Relaxed structures from a DFT study of interstitial H in amorphous In-Ga oxide (In:Ga = 1:1)

They can include metastable forms and reference structures, such as a clean host or a free molecule. Learned potentials proposed many of the starting structures, and made any amorphous part.

A periodic cell (Ga36HIn36O108, charge -1), relaxed in HSE06:
181
Lattice="13.2056 0 0 0 13.2056 0 0 0 13.2056" pbc="T T T"
O 12.267 3.317 0.02
Ga 1.853 6.431 0.169
In 10.575 4.631 0.529
In 1.099 3.24 0.639
O 4.241 3.385 0.603
O 6.381 8.461 0.574
Ga 12.55 8.778 0.618
O 7.074 3.352 0.731
Ga 5.697 4.543 0.761
O 9.184 6.412 0.867
O 2.996 7.612 0.964
Ga 2.452 9.362 1.01
In 6.555 12.788 1.012
O 9.601 2.58 1.202
O 11.878 11.055 1.384
O 1.721 11.826 1.387
O 1.601 5.131 1.459
O 4.596 0.185 1.58
In 11.338 1.53 1.644
O 0.721 9.348 1.702
Ga 7.468 9.499 1.681
O 9.288 9.26 1.837
O 7.767 11.302 1.756
O 2.269 1.93 1.938
O 5.334 5.864 1.976
In 4.86 7.945 2.036
Ga 4.146 2.013 2.092
Ga 9.98 7.562 2.075
O 11.76 8.023 2.097
O 3.837 9.926 2.064
O 12.984 2.676 2.408
In 9.823 11.259 2.36
Ga 0.227 11.509 2.43
O 10.815 5.01 2.533
O 10.227 0.071 2.641
In 7.934 2.613 2.563
H 5.411 2.802 2.619
In 3.657 11.875 2.643
O 7.02 0.782 2.809
O 12.959 0.051 2.915
O 6.52 8.875 3.117
Ga 0.968 1.425 3.167
O 7.238 4.465 3.27
In 2.321 5.757 3.406
Ga 13.003 8.633 3.427
Ga 5.652 5.293 3.712
O 3.78 7.25 3.705
In 12.156 4.071 3.789
O 9.391 7.177 3.77
In 9.083 5.13 3.948
O 0.807 7.224 3.927
O 0.229 10.466 3.99
O 9.302 3.049 4.114
O 3.976 4.502 4.083
O 2.279 12.332 4.119
O 4.207 1.498 4.167
Ga 5.889 0.606 4.25
In 11.27 0.07 4.448
O 5.071 12.115 4.353
O 10.401 11.151 4.48
O 0.869 4.627 4.597
O 11.791 2.208 4.82
O 6.402 6.621 4.836
Ga 7.065 8.342 4.757
O 1.523 1.727 4.864
O 11.765 8.716 4.905
O 11.508 5.477 5.243
Ga 2.879 0.519 5.322
Ga 10.152 7.85 5.321
O 7.584 11.723 5.335
Ga 4.18 3.182 5.422
Ga 1.652 11.083 5.436
O 8.631 8.993 5.49
Ga 10.098 2.374 5.58
In 3.986 8.038 5.556
Ga 12.045 10.505 5.627
Ga 5.845 11.091 5.681
O 9.647 0.601 5.771
O 6.683 1.171 5.833
In 0.125 6.452 5.756
O 5.761 9.243 5.782
O 12.51 12.393 5.795
O 5.861 3.78 5.919
O 8.763 5.432 5.945
O 2.885 9.768 5.901
Ga 9.119 10.743 5.858
In 1.019 3.283 6.211
O 2.244 6.941 6.372
Ga 8.033 0.085 6.493
O 3.694 1.661 6.557
O 2.975 4.04 6.729
In 6.841 5.653 6.701
O 0.415 10.34 6.68
O 2.299 12.469 6.669
O 4.824 6.616 7.043
O 10.49 7.342 7.015
O 10.69 10.367 7.047
In 10.478 5.179 7.09
Ga 6.665 2.67 7.211
O 10.202 3.095 7.223
Ga 3.228 5.741 7.404
O 5.489 11.653 7.421
O 0.217 1.951 7.532
O 13.104 4.777 7.496
O 0.004 7.685 7.49
In 1.717 8.929 7.551
O 8.596 11.732 7.568
In 13.018 13.166 7.618
O 7.881 1.319 8.086
O 7.366 7.233 8.055
O 7.291 4.223 8.159
In 3.569 12.014 8.236
Ga 3.545 2.186 8.301
O 11.019 0.037 8.429
In 11.428 8.598 8.383
O 5.331 2.529 8.538
O 3.535 8.72 8.593
Ga 10.257 11.581 8.59
In 5.484 7.974 8.668
In 9.84 1.775 8.833
In 7.013 11.248 8.915
O 10.059 5.724 9.034
In 0.485 6.224 8.991
In 13.042 3.228 9.141
O 2.535 5.823 9.084
Ga 8.727 7.025 9.239
O 3.486 0.589 9.3
O 2.186 2.9 9.309
O 0.845 12.454 9.256
O 9.672 8.549 9.555
O 1.165 9.595 9.614
O 11.545 10.521 9.593
O 11 3.302 9.831
O 6.374 9.527 9.764
O 5.35 6.337 9.914
O 12.423 7.505 9.942
In 6.287 1.417 9.965
In 6.462 4.638 10.046
Ga 0.074 10.993 10.059
O 3.835 11.161 10.077
O 8.954 11.447 10.1
O 6.398 12.652 10.247
In 1.724 1.005 10.477
O 13.004 1.597 10.456
Ga 2.415 4.448 10.507
O 0.513 4.731 10.45
In 2.996 9.347 10.562
Ga 10.062 4.862 10.651
O 7.34 2.942 10.774
O 4.328 4.067 10.833
O 8.243 5.954 10.787
O 9.677 1.079 10.897
In 9.85 9.726 11.245
In 4.543 12.543 11.447
Ga 4.498 6.418 11.533
Ga 8.958 12.706 11.512
O 4.461 8.296 11.593
O 5.032 1.336 11.718
In 11.451 2.15 11.667
Ga 12.121 7.197 11.661
O 2.752 5.888 11.873
In 6.133 9.567 11.888
O 13.174 11.457 11.922
O 2.126 2.827 12.022
O 11.033 5.813 11.953
O 8.133 8.875 12.011
O 2.538 13.049 11.987
Ga 4.002 2.775 12.111
O 9.739 3.679 12.052
O 11.428 8.818 12.376
O 5.969 5.74 12.529
O 2.348 10.047 12.508
O 10.042 11.498 12.459
In 8.241 2.382 12.559
In 7.774 6.921 12.653
O 7.855 0.333 12.759
O 5.634 11.378 12.79
Ga 1.631 11.72 12.758
O 0.291 7.333 12.921
Ga 11.722 11.975 12.964
O 11.798 0.568 13.091

A periodic cell (Ga36HIn36O108, charge -1), relaxed in r2SCAN:
181
Lattice="13.2056 0 0 0 13.2056 0 0 0 13.2056" pbc="T T T"
Ga 1.829 6.547 0.14
In 10.499 4.502 0.389
O 6.379 8.405 0.481
In 0.982 3.274 0.598
O 7.19 3.414 0.63
Ga 12.454 8.877 0.62
O 4.455 3.134 0.728
Ga 5.763 4.528 0.727
O 13.024 13.004 0.681
O 9.05 6.184 0.843
O 3.001 7.78 0.831
Ga 2.456 9.596 1.015
In 6.718 12.671 1.039
O 9.684 2.549 1.12
In 11.454 1.345 1.308
O 4.547 0.042 1.379
O 1.622 5.177 1.391
O 11.867 10.793 1.415
O 0.757 9.263 1.63
Ga 7.545 9.291 1.65
O 1.846 11.66 1.589
O 2.146 1.866 1.842
O 9.329 8.957 1.775
O 7.807 11.115 1.828
O 5.302 5.857 1.866
In 4.831 7.963 1.925
Ga 3.988 1.796 1.958
Ga 10.137 7.185 2.034
O 11.193 5.412 2.08
O 11.784 8.055 2.134
O 3.898 9.894 2.146
O 12.889 2.74 2.342
In 9.882 10.993 2.265
Ga 0.141 11.699 2.374
O 10.353 13.104 2.422
In 8.071 2.659 2.457
O 7.042 0.861 2.637
In 3.698 11.831 2.757
O 6.531 8.701 3.057
Ga 0.869 1.552 3.164
O 12.986 0.09 3.263
O 6.873 4.212 3.292
Ga 13.088 8.709 3.331
In 2.253 5.761 3.357
In 11.974 4.32 3.599
O 4.515 1.823 3.736
Ga 5.415 5.429 3.671
O 9.382 6.983 3.73
O 3.986 7.069 3.716
O 9.534 3.396 3.896
O 1.008 7.401 3.92
O 3.849 4.48 4.044
O 0.22 10.54 3.95
Ga 5.951 0.689 4.138
In 8.442 5.219 4.176
O 5.185 12.18 4.246
O 2.359 12.367 4.251
O 10.371 11.066 4.448
In 11.156 13.132 4.36
O 0.753 4.75 4.533
Ga 7.069 8.317 4.736
O 1.629 1.881 4.784
O 6.585 6.489 4.799
O 11.971 2.589 4.888
O 11.859 8.661 4.898
O 11.46 5.759 5.146
Ga 10.27 7.692 5.208
Ga 4.178 3.159 5.314
O 7.628 11.704 5.296
Ga 10.178 2.55 5.414
O 8.68 8.906 5.383
Ga 1.527 11.052 5.387
Ga 2.611 0.487 5.516
O 9.619 0.793 5.477
In 3.916 8.077 5.508
Ga 11.978 10.466 5.622
Ga 5.87 11.132 5.643
O 6.71 1.204 5.698
In 0.138 6.607 5.67
O 5.737 9.255 5.687
O 2.795 9.772 5.835
O 12.375 12.36 5.821
Ga 9.082 10.651 5.867
In 0.55 3.243 6.015
O 5.796 3.814 6.013
O 8.672 5.215 6.168
O 3.83 1.556 6.319
Ga 8.081 0.147 6.37
O 2.246 6.932 6.392
O 0.339 10.323 6.712
O 3.005 3.912 6.8
O 2.052 12.431 6.791
In 6.735 5.658 6.862
O 4.775 6.704 7.043
O 10.418 7.348 6.983
O 10.614 10.339 7.043
O 10.343 3.119 7.106
In 10.585 5.208 7.077
Ga 6.637 2.681 7.267
O 5.423 11.674 7.343
Ga 3.223 5.674 7.385
O 0.403 1.833 7.516
O 12.961 4.748 7.476
O 13.199 7.686 7.496
In 1.692 8.953 7.59
O 8.588 11.857 7.559
In 13.108 13.017 7.627
O 7.989 1.445 7.834
O 7.298 7.325 8.049
Ga 3.45 2.322 8.054
O 7.184 4.223 8.336
In 3.545 11.809 8.262
O 11.09 0.004 8.392
In 11.361 8.58 8.36
O 5.25 2.433 8.502
O 3.596 9.259 8.525
In 9.92 1.753 8.62
Ga 10.218 11.594 8.59
In 5.465 8.181 8.661
O 3.439 0.594 9.004
O 9.996 5.744 8.985
In 0.455 6.214 8.987
In 13.157 3.187 9.103
O 2.526 5.819 9.068
In 6.958 11.696 9.061
Ga 8.653 7.025 9.233
O 0.886 12.295 9.332
O 2.219 2.888 9.363
O 9.603 8.551 9.51
O 11.518 10.482 9.564
O 11.056 3.32 9.691
O 1.157 9.476 9.707
O 6.389 9.792 9.695
In 5.676 0.862 9.818
O 5.252 6.468 9.878
O 12.33 7.457 9.918
H 7.682 2.547 10.032
Ga 0.028 10.872 10.141
In 6.278 4.654 10.153
O 9.014 11.555 10.16
In 1.772 0.888 10.301
O 3.913 11.441 10.304
O 13.043 1.53 10.392
O 0.503 4.729 10.455
Ga 10.067 4.838 10.544
O 9.418 1.19 10.618
Ga 2.407 4.453 10.58
O 6.995 2.655 10.707
O 8.15 5.889 10.733
In 2.988 9.614 10.658
O 4.345 4.002 10.892
In 9.834 9.701 11.215
In 11.342 2.074 11.411
Ga 4.45 6.587 11.522
O 4.447 8.45 11.546
Ga 9.286 12.782 11.643
O 4.792 1.133 11.717
Ga 12.089 7.154 11.662
O 2.754 5.965 11.849
In 6.216 9.604 11.803
O 9.611 3.623 11.871
O 11.046 5.703 11.88
O 8.114 8.761 11.877
O 13.085 11.211 11.97
O 2.159 3.059 12.094
O 2.253 0.109 12.159
Ga 3.978 2.712 12.159
In 4.109 12.379 12.205
O 5.901 5.687 12.429
O 11.313 8.7 12.387
In 8.209 2.261 12.451
O 10.851 0.399 12.597
In 7.758 6.856 12.612
O 2.555 10.543 12.595
O 9.976 11.264 12.619
O 7.88 0.251 12.708
O 5.786 11.371 12.806
O 0.271 7.387 12.865
Ga 11.681 11.93 13.025
Ga 1.261 12.066 13.008
O 12.182 3.01 13.106

A periodic cell (Ga36HIn36O108, charge -1), relaxed in HSE06:
181
Lattice="13.2056 0 0 0 13.2056 0 0 0 13.2056" pbc="T T T"
Ga 1.834 6.546 0.154
In 10.51 4.508 0.382
O 6.373 8.419 0.487
In 0.983 3.278 0.612
O 7.194 3.429 0.622
Ga 12.454 8.861 0.618
O 4.477 3.118 0.729
Ga 5.761 4.535 0.737
O 13.025 13.002 0.685
O 9.074 6.209 0.816
O 3 7.794 0.823
Ga 2.449 9.606 1.002
In 6.713 12.684 1.018
O 9.681 2.565 1.128
In 11.44 1.354 1.299
O 4.554 0.044 1.406
O 1.624 5.181 1.411
O 11.862 10.792 1.407
O 0.753 9.257 1.626
O 1.841 11.651 1.579
Ga 7.538 9.303 1.654
O 9.318 8.964 1.804
O 7.812 11.128 1.789
O 2.15 1.879 1.858
O 5.263 5.863 1.865
In 4.819 7.973 1.929
Ga 3.993 1.795 1.969
Ga 10.129 7.186 2.043
O 11.18 5.391 2.084
O 11.779 8.045 2.127
O 3.894 9.903 2.128
O 12.883 2.724 2.339
In 9.881 10.996 2.257
In 8.054 2.676 2.448
Ga 0.139 11.683 2.369
O 10.374 13.098 2.412
O 7.041 0.875 2.618
In 3.702 11.828 2.752
O 6.528 8.695 3.05
Ga 0.859 1.534 3.155
O 12.993 0.063 3.273
O 6.872 4.255 3.253
Ga 13.08 8.695 3.334
In 2.255 5.752 3.381
In 11.991 4.336 3.594
O 4.532 1.835 3.74
Ga 5.408 5.447 3.666
O 9.402 6.949 3.742
O 3.968 7.085 3.721
O 9.461 3.384 3.921
O 0.973 7.364 3.926
O 0.231 10.524 3.945
Ga 5.957 0.683 4.125
O 3.86 4.497 4.081
In 8.42 5.216 4.198
O 5.2 12.171 4.228
O 2.385 12.348 4.261
In 11.153 13.11 4.348
O 10.364 11.062 4.427
O 0.756 4.722 4.542
Ga 7.054 8.318 4.732
O 1.573 1.852 4.798
O 6.572 6.494 4.805
O 11.931 2.606 4.859
O 11.837 8.673 4.883
O 11.483 5.737 5.166
Ga 10.268 7.693 5.214
Ga 4.218 3.168 5.339
O 7.636 11.68 5.306
Ga 10.151 2.542 5.407
O 8.673 8.887 5.378
Ga 1.535 11.034 5.383
Ga 2.596 0.489 5.513
O 9.631 0.778 5.47
In 3.919 8.065 5.526
Ga 11.977 10.457 5.624
Ga 5.872 11.133 5.635
O 6.711 1.165 5.694
In 0.154 6.575 5.691
O 5.724 9.262 5.661
O 2.785 9.744 5.85
Ga 9.087 10.633 5.843
O 12.354 12.349 5.822
In 0.465 3.209 5.999
O 5.859 3.798 6.001
O 8.663 5.254 6.18
O 3.807 1.565 6.314
Ga 8.091 0.142 6.369
O 2.259 6.902 6.387
O 0.34 10.314 6.697
O 3.11 3.922 6.848
O 2.054 12.425 6.787
In 6.732 5.67 6.878
O 10.449 7.347 6.986
O 10.593 10.341 7.029
O 10.339 3.126 7.092
In 10.57 5.21 7.075
O 4.79 6.712 7.054
Ga 6.658 2.69 7.286
O 5.415 11.657 7.338
Ga 3.245 5.683 7.408
O 0.359 1.837 7.518
O 12.98 4.736 7.476
O 0.014 7.678 7.496
In 1.69 8.959 7.596
O 8.569 11.871 7.573
In 13.08 13.025 7.612
O 8.019 1.471 7.812
Ga 3.468 2.343 8.061
O 7.292 7.326 8.082
In 3.558 11.87 8.237
O 11.074 0.003 8.379
O 7.147 4.245 8.355
In 11.368 8.567 8.375
O 5.272 2.394 8.497
O 3.586 9.172 8.543
In 9.936 1.758 8.616
Ga 10.204 11.594 8.581
In 5.463 8.171 8.697
O 3.429 0.613 9.005
O 9.972 5.721 8.983
In 0.472 6.204 8.978
In 13.174 3.192 9.111
O 2.529 5.819 9.079
In 6.955 11.691 9.058
Ga 8.65 7.014 9.256
O 0.839 12.325 9.314
O 2.223 2.885 9.372
O 9.628 8.521 9.541
O 11.519 10.477 9.532
O 11.071 3.313 9.69
O 1.159 9.51 9.694
O 6.372 9.805 9.711
In 5.694 0.864 9.831
O 5.253 6.465 9.903
O 12.353 7.44 9.91
H 7.691 2.556 10.047
Ga 0.017 10.89 10.127
In 6.282 4.667 10.181
O 9.016 11.553 10.158
In 1.76 0.878 10.28
O 3.868 11.44 10.258
O 13.055 1.555 10.406
O 0.515 4.731 10.444
Ga 10.1 4.826 10.542
O 9.44 1.196 10.61
Ga 2.413 4.454 10.591
In 2.987 9.609 10.634
O 7.009 2.666 10.721
O 8.144 5.899 10.753
O 4.354 3.996 10.901
In 9.825 9.701 11.221
In 11.355 2.075 11.414
Ga 4.45 6.6 11.541
O 4.446 8.463 11.539
Ga 9.291 12.794 11.633
O 4.778 1.126 11.704
Ga 12.1 7.155 11.654
In 6.209 9.611 11.815
O 9.629 3.622 11.872
O 11.066 5.697 11.873
O 2.764 5.964 11.867
O 8.104 8.776 11.888
O 13.082 11.24 11.952
O 2.25 0.099 12.13
O 2.169 3.083 12.124
In 4.095 12.369 12.148
Ga 3.979 2.709 12.165
O 5.902 5.707 12.449
O 11.331 8.706 12.369
In 8.223 2.277 12.46
O 10.857 0.411 12.6
In 7.759 6.871 12.615
O 2.552 10.546 12.576
O 9.992 11.277 12.592
O 7.89 0.271 12.703
O 5.774 11.397 12.775
O 0.269 7.371 12.871
Ga 11.687 11.938 13.023
Ga 1.258 12.072 13.001
O 12.188 3.012 13.109

A periodic cell (Ga36In36O108), relaxed in r2SCAN:
180
Lattice="13.2056 0 0 0 13.2056 0 0 0 13.2056" pbc="T T T"
Ga 1.897 6.529 0.142
In 10.503 4.486 0.442
O 6.437 8.392 0.523
Ga 12.515 8.881 0.603
In 0.928 3.307 0.679
O 7.195 3.307 0.659
O 13.085 13.014 0.691
Ga 5.857 4.507 0.8
O 3.075 7.779 0.794
O 4.432 3.202 0.91
O 9.079 6.181 0.893
Ga 2.519 9.591 0.981
In 6.724 12.686 1.047
O 9.743 2.566 1.192
In 11.459 1.338 1.352
O 1.646 5.19 1.415
O 11.902 10.805 1.399
O 4.587 0.034 1.496
O 0.816 9.276 1.601
O 1.901 11.644 1.58
Ga 7.591 9.304 1.692
O 9.377 8.972 1.79
O 7.85 11.131 1.808
O 2.155 1.853 1.865
O 5.362 5.878 1.878
Ga 3.99 1.777 2.049
In 4.875 7.961 1.961
O 11.226 5.423 2.117
Ga 10.194 7.198 2.053
O 11.843 8.066 2.121
O 3.944 9.884 2.14
In 9.926 11.002 2.276
O 12.889 2.738 2.404
Ga 0.187 11.693 2.37
In 8.114 2.609 2.471
O 10.369 13.098 2.472
O 7.069 0.824 2.682
In 3.734 11.797 2.798
O 6.562 8.753 3.102
Ga 0.881 1.536 3.184
O 6.912 4.216 3.243
O 13.003 0.074 3.27
Ga 13.143 8.714 3.313
In 2.287 5.761 3.378
In 11.972 4.325 3.649
Ga 5.447 5.421 3.679
O 9.413 7.009 3.733
O 4.03 7.064 3.74
O 4.513 1.784 3.815
O 9.551 3.379 3.941
O 1.085 7.433 3.909
O 3.877 4.464 4.022
O 0.266 10.528 3.952
In 8.485 5.223 4.123
Ga 5.971 0.659 4.158
O 2.36 12.356 4.256
O 5.168 12.17 4.369
In 11.202 13.118 4.399
O 10.455 11.045 4.453
O 0.761 4.791 4.551
O 1.636 1.876 4.8
O 6.619 6.49 4.788
Ga 7.139 8.306 4.756
O 11.929 8.616 4.915
O 11.985 2.632 4.981
O 11.486 5.799 5.177
Ga 10.326 7.625 5.245
Ga 4.212 3.145 5.293
O 7.683 11.691 5.302
O 8.742 8.887 5.429
Ga 1.635 11.033 5.421
Ga 2.636 0.488 5.5
O 9.655 0.766 5.514
Ga 10.186 2.536 5.463
In 3.995 8.056 5.54
In 0.165 6.684 5.648
Ga 12.088 10.443 5.608
O 6.756 1.219 5.687
Ga 5.94 11.105 5.684
O 5.822 9.243 5.759
Ga 9.192 10.625 5.843
O 5.841 3.797 5.941
O 2.939 9.794 5.884
O 12.455 12.362 5.851
In 0.607 3.289 6.032
O 8.76 5.357 6.11
O 3.83 1.552 6.349
Ga 8.101 0.118 6.356
O 2.29 6.942 6.388
O 2.918 3.922 6.725
O 0.448 10.298 6.689
In 6.8 5.6 6.815
O 2.204 12.439 6.833
O 4.821 6.606 7.033
O 10.463 7.355 7.041
O 10.761 10.328 7.043
In 10.618 5.192 7.107
Ga 6.654 2.627 7.229
O 10.204 3.115 7.159
Ga 3.226 5.66 7.381
O 0.48 1.866 7.534
O 12.918 4.734 7.517
O 0.061 7.693 7.516
O 5.635 11.692 7.47
O 8.729 11.741 7.494
In 1.78 8.944 7.61
In 13.072 13.102 7.66
O 7.875 1.256 7.895
Ga 3.321 2.41 7.972
O 7.321 7.233 8.095
O 7.337 4.143 8.227
O 5.129 2.707 8.327
In 3.69 12.048 8.291
O 11.052 0.077 8.4
In 11.446 8.615 8.356
O 3.645 8.99 8.595
Ga 10.328 11.61 8.586
In 9.742 1.793 8.71
In 5.453 7.957 8.726
In 7.238 11.155 8.835
O 10.095 5.773 9.027
In 0.469 6.207 8.996
In 13.079 3.208 9.117
O 2.539 5.763 9.07
O 3.545 0.755 9.165
Ga 8.772 7.07 9.181
O 0.905 12.389 9.333
O 2.149 2.909 9.352
O 9.608 8.669 9.432
O 11.568 10.538 9.608
O 11.003 3.315 9.726
O 1.241 9.566 9.685
O 6.397 9.59 9.743
O 5.255 6.232 9.899
O 12.378 7.498 9.937
In 5.249 1.842 10.144
In 6.609 4.695 10.121
Ga 0.103 10.931 10.149
O 8.938 11.566 10.115
O 4.081 11.409 10.224
In 1.718 0.971 10.354
O 12.983 1.549 10.397
O 0.503 4.74 10.485
Ga 2.404 4.408 10.597
Ga 10.107 4.85 10.591
In 3.094 9.583 10.615
O 9.442 1.159 10.689
O 6.989 2.77 10.707
O 8.264 5.977 10.744
O 4.294 3.712 10.932
In 9.907 9.666 11.22
In 11.312 2.082 11.466
O 4.538 8.355 11.498
Ga 4.538 6.493 11.57
Ga 12.158 7.121 11.675
Ga 9.283 12.77 11.68
O 9.598 3.646 11.92
O 11.095 5.694 11.928
O 2.856 5.839 11.901
O 8.178 8.767 11.906
In 6.258 9.559 11.876
O 4.808 1.145 12.028
O 13.152 11.214 11.983
O 2.303 0.07 12.11
In 4.15 12.336 12.137
O 2.057 2.997 12.162
In 8.131 2.268 12.326
Ga 3.845 2.715 12.439
O 11.363 8.67 12.392
O 5.993 5.631 12.458
O 10.048 11.261 12.537
O 2.663 10.539 12.552
O 7.884 0.248 12.719
O 10.869 0.395 12.665
In 7.818 6.865 12.658
O 0.358 7.388 12.842
O 5.82 11.362 12.792
Ga 11.738 11.95 13.02
Ga 1.313 12.076 13.021
O 12.172 3.015 13.148
